Relaxed structures from a DFT study of Mg on Si's site at the 90° Shockley partial in Si (Fd-3m)

They can include metastable forms and reference structures, such as a clean host or a free molecule. Learned potentials proposed many of the starting structures, and made any amorphous part.

The defect in the dipole's cell (MgSi575), relaxed in r2SCAN:
576
Lattice="18.8602 -18.9094 0.0129 21.0645 18.9094 -0.0214 0 0 15.3992" pbc="T T T"
Si 19.63 -16.154 0.029
Si 21.819 -15.359 0.025
Si 15.068 -12.987 0.02
Si 21.726 -13.006 0.016
Si 17.291 -12.199 0.022
Si 23.91 -12.188 0.012
Si 23.875 -9.854 0.005
Si 10.554 -9.846 0.019
Si 17.263 -9.833 0.014
Si 19.489 -9.053 0.011
Si 19.522 -6.692 0.009
Si 28.278 -6.057 0.002
Si 8.256 -5.879 0.013
Si 15.076 -5.887 0.005
Si 21.751 -5.908 0.003
Si 34.723 -3.56 0.032
Si 8.181 -3.507 0.003
Si 15.176 -3.523 0.003
Si 21.864 -3.549 0.002
Si 3.665 -2.758 0.029
Si 17.453 -2.751 0.001
Si 17.761 -0.403 0.01
Si 1.064 0.394 0.049
Si 33.99 2.741 0.025
Si 7.34 2.787 0.004
Si 20.278 2.75 0.002
Si 13.751 2.893 0.014
Si 29.411 3.409 0.022
Si 22.531 3.542 0
Si 15.961 3.606 0.003
Si 36.213 3.554 0.011
Si 29.39 5.821 0.025
Si 16.019 5.941 0.006
Si 22.628 5.902 0.001
Si 18.227 6.717 0.001
Si 24.874 6.674 0.003
Si 31.624 6.667 0.005
Si 24.896 9.044 0.003
Si 18.241 9.065 0.007
Si 13.839 9.83 0.021
Si 27.13 9.83 0.015
Si 20.45 9.854 0
Si 13.799 12.165 0.049
Si 20.407 12.211 0.004
Si 27.1 12.206 0.005
Si 15.974 12.995 0.014
Si 22.619 12.996 0.002
Si 22.518 15.355 0.006
Si 18.043 16.154 0.021
Si 30.475 -2.928 0.062
Si 3.333 -0.4 0.092
Si 36.537 -0.405 0.062
Si 7.627 0.425 0.078
Si 34.24 0.372 0.075
Si 13.356 0.612 0.261
Si 11.141 0.614 1.254
Si 11.721 -3.419 1.807
Si 23.373 0.383 1.849
Si 10.584 2.864 1.759
Si 18.421 -12.986 1.945
Si 25.021 -12.969 1.923
Si 13.92 -12.22 1.948
Si 20.628 -12.201 1.94
Si 13.906 -9.836 1.934
Si 20.596 -9.845 1.934
Si 27.181 -9.835 1.903
Si 22.804 -9.052 1.932
Si 29.401 -9.116 1.925
Si 9.434 -9.03 1.946
Si 16.144 -9.046 1.942
Si 29.385 -6.801 1.925
Si 16.175 -6.673 1.941
Si 22.834 -6.701 1.929
Si 9.435 -6.627 1.934
Si 18.423 -5.9 1.935
Si 25.052 -5.934 1.917
Si 11.688 -5.816 1.871
Si 25.158 -3.581 1.917
Si 18.531 -3.537 1.935
Si 27.395 -2.864 1.92
Si 14.062 -2.696 1.906
Si 20.786 -2.75 1.922
Si 27.895 -0.535 1.898
Si 21.086 -0.401 1.904
Si 37.671 0.411 1.934
Si 23.655 2.736 1.905
Si 4.071 2.757 1.94
Si 16.977 2.758 1.932
Si 25.955 3.478 1.897
Si 6.224 3.6 1.908
Si 19.205 3.55 1.926
Si 12.718 3.728 1.918
Si 19.302 5.907 1.925
Si 26.009 5.861 1.912
Si 32.749 5.863 1.935
Si 12.738 6.034 1.927
Si 14.951 6.741 1.93
Si 21.527 6.699 1.923
Si 8.341 6.754 1.861
Si 28.274 9.031 1.936
Si 14.947 9.069 1.939
Si 21.553 9.06 1.926
Si 23.78 9.846 1.925
Si 17.141 9.863 1.928
Si 17.092 12.211 1.93
Si 23.748 12.212 1.928
Si 19.289 12.998 1.928
Si 25.972 13.01 1.93
Si 19.179 15.349 1.927
Si 21.371 16.145 1.926
Si 21.05 18.503 1.936
Si 16.313 -16.135 1.954
Si 18.517 -15.343 1.953
Si 31.559 -5.98 1.999
Si 31.476 -3.647 2.029
Si 4.823 -3.534 1.955
Si 33.613 -2.775 1.968
Si 7.049 -2.706 1.96
Si 33.005 -0.477 1.964
Si 14.539 -0.37 2.007
Si 4.468 0.411 2.01
Si 16.76 0.404 1.955
Si 30.534 2.626 2.011
Si 32.799 3.472 1.953
Si 28.269 6.629 1.952
Si 6.784 -0.341 2.112
Si 30.491 0.262 2.491
Si 11.238 -0.341 3.465
Si 26.672 0.353 3.718
Si 9.471 3.676 3.695
Si 26.089 -9.082 3.837
Si 26.093 -6.755 3.847
Si 12.795 -6.62 3.828
Si 21.866 -3.547 3.841
Si 24.101 -2.767 3.83
Si 10.658 -2.645 3.755
Si 24.406 -0.42 3.774
Si 36.578 -0.404 3.827
Si 34.286 0.382 3.78
Si 27.048 2.693 3.846
Si 13.692 2.782 3.824
Si 20.29 2.751 3.844
Si 22.545 3.538 3.828
Si 22.639 5.903 3.838
Si 9.452 5.999 3.762
Si 18.21 6.696 3.847
Si 24.887 6.678 3.832
Si 11.646 6.763 3.85
Si 18.23 9.048 3.846
Si 24.913 9.057 3.841
Si 20.44 9.843 3.85
Si 27.143 12.255 3.848
Si 22.608 12.987 3.849
Si 22.502 15.344 3.848
Si 18.069 16.153 3.848
Si 19.641 -16.145 3.878
Si 21.829 -15.345 3.876
Si 15.076 -12.989 3.87
Si 21.732 -12.995 3.865
Si 17.298 -12.201 3.869
Si 23.925 -12.201 3.858
Si 10.551 -9.852 3.87
Si 23.889 -9.858 3.854
Si 17.269 -9.837 3.863
Si 19.493 -9.055 3.859
Si 12.781 -9.018 3.852
Si 19.527 -6.695 3.855
Si 28.31 -6.062 3.854
Si 15.059 -5.862 3.864
Si 21.753 -5.904 3.851
Si 8.319 -5.797 3.867
Si 28.33 -3.757 3.866
Si 34.756 -3.571 3.869
Si 15.134 -3.487 3.867
Si 8.305 -3.384 3.858
Si 3.64 -2.765 3.869
Si 17.43 -2.739 3.86
Si 3.317 -0.406 3.878
Si 17.742 -0.391 3.912
Si 1.079 0.404 3.858
Si 13.438 0.426 3.899
Si 20.018 0.399 3.855
Si 34.013 2.745 3.863
Si 7.296 2.888 3.858
Si 29.383 3.392 3.938
Si 15.91 3.555 3.851
Si 36.231 3.556 3.859
Si 29.382 5.808 3.897
Si 15.996 5.907 3.852
Si 31.619 6.657 3.865
Si 11.638 9.081 3.855
Si 13.849 9.825 3.867
Si 27.152 9.862 3.851
Si 13.819 12.152 3.884
Si 20.399 12.2 3.85
Si 15.991 12.987 3.857
Si 30.458 -2.884 4.028
Si 7.701 0.599 4.127
Si 29.972 -0.64 4.643
Si 9.906 0.604 5.127
Si 27.73 -0.617 5.541
Si 10.449 2.846 5.628
Si 11.71 -3.427 5.741
Si 23.36 0.396 5.719
Si 37.697 0.404 5.749
Si 8.359 6.739 5.712
Si 16.309 -16.145 5.808
Si 18.514 -15.351 5.806
Si 18.417 -12.992 5.798
Si 25.024 -12.95 5.796
Si 13.947 -12.193 5.794
Si 20.626 -12.206 5.793
Si 13.919 -9.818 5.776
Si 20.59 -9.85 5.787
Si 27.196 -9.838 5.757
Si 22.798 -9.061 5.778
Si 29.402 -9.077 5.791
Si 9.429 -9.035 5.793
Si 16.155 -9.039 5.785
Si 29.401 -6.756 5.801
Si 16.184 -6.673 5.778
Si 22.82 -6.714 5.777
Si 9.431 -6.636 5.79
Si 31.604 -6.008 5.837
Si 18.43 -5.9 5.777
Si 25.031 -5.947 5.769
Si 11.68 -5.823 5.766
Si 25.096 -3.61 5.771
Si 4.807 -3.549 5.784
Si 18.542 -3.541 5.771
Si 27.305 -2.9 5.762
Si 33.702 -2.782 5.811
Si 7.018 -2.707 5.774
Si 14.022 -2.691 5.816
Si 20.795 -2.748 5.765
Si 21.105 -0.4 5.759
Si 33.455 -0.413 5.793
Si 4.309 0.406 5.829
Si 16.606 0.409 5.837
Si 23.628 2.748 5.758
Si 4.077 2.771 5.788
Si 16.967 2.751 5.776
Si 19.202 3.542 5.766
Si 25.905 3.515 5.752
Si 32.87 3.527 5.808
Si 6.236 3.625 5.802
Si 12.664 3.578 5.752
Si 12.708 5.922 5.759
Si 19.301 5.903 5.769
Si 25.988 5.886 5.764
Si 32.79 5.899 5.788
Si 14.918 6.697 5.777
Si 21.53 6.688 5.765
Si 28.243 6.658 5.79
Si 14.933 9.038 5.787
Si 28.262 9.049 5.779
Si 21.553 9.05 5.77
Si 17.137 9.83 5.772
Si 23.779 9.833 5.768
Si 17.102 12.176 5.767
Si 23.742 12.199 5.77
Si 19.292 12.991 5.775
Si 25.963 12.998 5.769
Si 19.19 15.348 5.773
Si 21.383 16.147 5.775
Si 21.097 18.512 5.768
Si 31.584 -3.685 5.893
Si 6.52 -0.374 5.887
Si 14.28 -0.332 5.943
Si 30.655 2.677 5.886
Si 31.284 0.382 6.247
Si 9.808 -0.374 7.315
Si 26.751 0.338 7.518
Si 10.404 -2.679 7.599
Si 24.447 -0.411 7.619
Si 9.466 3.668 7.588
Si 9.444 5.99 7.639
Si 19.645 -16.147 7.731
Si 21.831 -15.348 7.726
Si 15.076 -12.987 7.724
Si 21.74 -12.991 7.717
Si 17.297 -12.196 7.723
Si 23.925 -12.165 7.712
Si 10.55 -9.851 7.72
Si 17.264 -9.831 7.715
Si 23.9 -9.824 7.706
Si 12.786 -9.041 7.701
Si 19.49 -9.05 7.711
Si 26.108 -9.046 7.68
Si 12.815 -6.657 7.676
Si 19.52 -6.689 7.708
Si 26.128 -6.706 7.693
Si 8.252 -5.876 7.712
Si 15.073 -5.889 7.704
Si 21.748 -5.902 7.701
Si 28.341 -5.941 7.715
Si 28.39 -3.595 7.721
Si 34.804 -3.629 7.705
Si 8.177 -3.505 7.703
Si 15.175 -3.523 7.701
Si 21.854 -3.542 7.698
Si 3.665 -2.759 7.726
Si 17.451 -2.751 7.697
Si 24.087 -2.754 7.687
Si 17.765 -0.403 7.7
Si 36.729 -0.405 7.71
Si 1.083 0.399 7.75
Si 20.012 0.4 7.673
Si 34.524 0.377 7.69
Si 27.034 2.696 7.654
Si 34.024 2.716 7.737
Si 7.339 2.787 7.704
Si 20.276 2.751 7.694
Si 13.755 2.89 7.712
Si 29.34 3.444 7.725
Si 22.529 3.54 7.687
Si 15.966 3.603 7.7
Si 36.231 3.558 7.722
Si 29.366 5.841 7.711
Si 16.023 5.938 7.7
Si 22.625 5.901 7.694
Si 11.65 6.73 7.679
Si 18.231 6.715 7.697
Si 24.871 6.673 7.694
Si 31.612 6.658 7.706
Si 24.892 9.044 7.698
Si 11.646 9.051 7.686
Si 18.244 9.064 7.701
Si 13.851 9.816 7.718
Si 20.454 9.849 7.698
Si 27.125 9.836 7.703
Si 13.827 12.148 7.749
Si 20.411 12.206 7.7
Si 27.095 12.211 7.699
Si 16.016 12.944 7.697
Si 22.621 12.993 7.699
Si 22.519 15.352 7.701
Si 18.099 16.138 7.708
Si 30.601 -2.857 7.847
Si 3.344 -0.399 7.791
Si 7.62 0.424 7.78
Si 13.361 0.609 7.96
Si 31.157 -0.62 8.388
Si 11.144 0.611 8.952
Si 33.336 -0.602 9.442
Si 11.722 -3.417 9.506
Si 27.584 -0.438 9.541
Si 10.586 2.861 9.458
Si 18.426 -12.985 9.644
Si 25.023 -12.967 9.623
Si 13.898 -12.246 9.644
Si 20.632 -12.198 9.639
Si 13.894 -9.853 9.633
Si 20.598 -9.842 9.632
Si 27.186 -9.831 9.6
Si 16.134 -9.056 9.64
Si 29.404 -9.109 9.618
Si 9.43 -9.026 9.643
Si 22.805 -9.046 9.63
Si 29.399 -6.79 9.622
Si 16.167 -6.68 9.64
Si 22.832 -6.696 9.625
Si 9.433 -6.624 9.632
Si 18.414 -5.904 9.633
Si 25.046 -5.918 9.615
Si 11.688 -5.814 9.57
Si 25.135 -3.566 9.612
Si 18.522 -3.54 9.634
Si 33.743 -2.897 9.649
Si 27.348 -2.796 9.638
Si 14.064 -2.695 9.606
Si 20.772 -2.75 9.62
Si 21.059 -0.398 9.604
Si 23.328 0.391 9.552
Si 23.63 2.741 9.607
Si 4.072 2.757 9.642
Si 16.983 2.758 9.631
Si 32.733 3.393 9.642
Si 19.211 3.549 9.627
Si 25.92 3.493 9.601
Si 6.225 3.601 9.609
Si 12.721 3.723 9.617
Si 32.722 5.81 9.627
Si 19.303 5.908 9.627
Si 25.994 5.872 9.613
Si 12.742 6.027 9.624
Si 14.958 6.729 9.627
Si 21.531 6.695 9.624
Si 28.247 6.66 9.638
Si 8.342 6.757 9.559
Si 14.959 9.054 9.636
Si 21.553 9.057 9.629
Si 28.263 9.051 9.627
Si 23.779 9.842 9.627
Si 17.152 9.851 9.631
Si 17.11 12.195 9.638
Si 23.745 12.209 9.631
Si 19.302 12.989 9.631
Si 25.969 13.007 9.631
Si 19.198 15.339 9.635
Si 21.384 16.143 9.63
Si 21.083 18.503 9.647
Si 16.329 -16.14 9.658
Si 18.528 -15.341 9.655
Si 31.591 -6.028 9.708
Si 4.818 -3.535 9.658
Si 7.044 -2.706 9.662
Si 14.548 -0.37 9.706
Si 4.456 0.409 9.722
Si 16.773 0.403 9.655
Si 37.721 0.41 9.652
Si 30.381 2.653 9.703
Si 31.575 -3.705 9.772
Si 6.775 -0.342 9.817
Si 29.758 0.349 9.941
Si 11.242 -0.341 11.163
Si 34.273 0.346 11.447
Si 9.471 3.672 11.392
Si 26.086 -9.083 11.531
Si 12.779 -9.017 11.548
Si 26.088 -6.756 11.537
Si 12.795 -6.62 11.525
Si 28.302 -6.054 11.539
Si 21.742 -5.908 11.547
Si 28.328 -3.745 11.538
Si 21.848 -3.552 11.54
Si 24.073 -2.766 11.532
Si 10.658 -2.645 11.455
Si 24.311 -0.409 11.51
Si 36.566 -0.411 11.513
Si 26.525 0.373 11.456
Si 33.989 2.714 11.541
Si 13.695 2.781 11.525
Si 22.545 3.536 11.544
Si 36.21 3.541 11.545
Si 22.639 5.902 11.547
Si 9.452 5.995 11.458
Si 24.887 6.677 11.545
Si 11.646 6.756 11.544
Si 11.64 9.072 11.546
Si 24.912 9.057 11.548
Si 19.639 -16.149 11.584
Si 21.827 -15.348 11.578
Si 15.067 -13.002 11.564
Si 21.73 -12.998 11.565
Si 17.289 -12.209 11.565
Si 23.923 -12.203 11.557
Si 10.55 -9.853 11.562
Si 23.886 -9.861 11.551
Si 17.263 -9.844 11.56
Si 19.487 -9.06 11.556
Si 19.519 -6.7 11.552
Si 15.058 -5.862 11.563
Si 8.318 -5.797 11.567
Si 34.792 -3.604 11.609
Si 15.135 -3.486 11.568
Si 8.304 -3.384 11.558
Si 3.637 -2.768 11.578
Si 17.431 -2.738 11.563
Si 3.304 -0.409 11.598
Si 17.747 -0.39 11.621
Si 1.059 0.397 11.594
Si 13.443 0.425 11.598
Si 20.025 0.398 11.574
Si 26.999 2.707 11.559
Si 20.29 2.751 11.553
Si 7.296 2.885 11.558
Si 29.312 3.49 11.616
Si 15.913 3.553 11.553
Si 15.999 5.905 11.556
Si 29.351 5.867 11.585
Si 18.212 6.696 11.553
Si 31.612 6.657 11.554
Si 18.23 9.051 11.559
Si 13.858 9.796 11.565
Si 20.441 9.842 11.556
Si 27.151 9.861 11.556
Si 13.839 12.113 11.592
Si 20.398 12.2 11.563
Si 27.141 12.254 11.551
Si 16.006 12.961 11.572
Si 22.607 12.986 11.557
Si 22.498 15.344 11.561
Si 18.087 16.148 11.557
Si 30.462 -2.877 11.688
Si 7.701 0.596 11.828
Si 29.918 -0.605 12.098
Si 9.909 0.603 12.825
Si 27.721 -0.671 13.167
Si 10.449 2.846 13.327
Si 27.188 -9.85 13.45
Si 11.711 -3.428 13.44
Si 8.355 6.73 13.408
Si 16.284 -16.153 13.502
Si 18.496 -15.362 13.503
Si 18.406 -13.001 13.495
Si 25.019 -12.956 13.494
Si 13.952 -12.18 13.486
Si 20.615 -12.216 13.491
Si 20.58 -9.86 13.484
Si 13.923 -9.809 13.472
Si 22.788 -9.074 13.475
Si 29.396 -9.094 13.477
Si 9.431 -9.036 13.491
Si 16.158 -9.035 13.483
Si 29.387 -6.779 13.48
Si 16.187 -6.67 13.477
Si 22.805 -6.728 13.471
Si 9.432 -6.637 13.488
Si 25.014 -5.969 13.46
Si 31.591 -6.031 13.51
Si 18.432 -5.9 13.478
Si 11.682 -5.823 13.464
Si 4.808 -3.552 13.489
Si 25.078 -3.634 13.454
Si 18.543 -3.541 13.476
Si 27.288 -2.952 13.455
Si 33.639 -2.781 13.495
Si 7.019 -2.709 13.476
Si 14.023 -2.691 13.516
Si 20.796 -2.75 13.474
Si 21.106 -0.403 13.495
Si 33.364 -0.415 13.455
Si 4.311 0.404 13.535
Si 16.607 0.409 13.542
Si 23.362 0.395 13.479
Si 37.59 0.386 13.493
Si 23.632 2.748 13.48
Si 4.075 2.767 13.489
Si 16.967 2.751 13.481
Si 30.642 2.773 13.471
Si 19.202 3.542 13.473
Si 25.91 3.511 13.484
Si 6.234 3.62 13.501
Si 12.664 3.579 13.451
Si 32.868 3.56 13.48
Si 12.707 5.923 13.458
Si 19.301 5.902 13.476
Si 25.992 5.884 13.481
Si 32.799 5.921 13.477
Si 14.918 6.695 13.481
Si 21.53 6.689 13.472
Si 28.245 6.662 13.511
Si 14.932 9.035 13.498
Si 21.554 9.051 13.476
Si 28.263 9.05 13.49
Si 17.131 9.837 13.487
Si 23.78 9.833 13.474
Si 17.09 12.187 13.5
Si 23.743 12.199 13.475
Si 19.281 12.999 13.487
Si 25.965 12.994 13.475
Si 19.176 15.359 13.496
Si 21.371 16.149 13.49
Si 21.029 18.507 13.497
Si 31.533 -3.72 13.567
Si 6.521 -0.375 13.59
Si 14.28 -0.332 13.645
Si 31.24 0.523 13.59
Si 9.813 -0.374 15.013
Si 10.406 -2.68 15.298
Si 24.526 -0.446 15.347
Si 26.9 0.293 15.259
Si 9.466 3.669 15.287
Si 9.442 5.991 15.338
Si 26.078 -9.095 15.377
Si 12.792 -9.037 15.4
Si 26.076 -6.773 15.385
Si 12.818 -6.655 15.376
Si 28.343 -3.755 15.388
Si 24.107 -2.778 15.39
Mg 29.809 -0.492 15.354
Si 20.006 0.4 15.39
Si 27.096 2.671 15.363
Si 11.647 6.733 15.378
Si 11.639 9.054 15.383
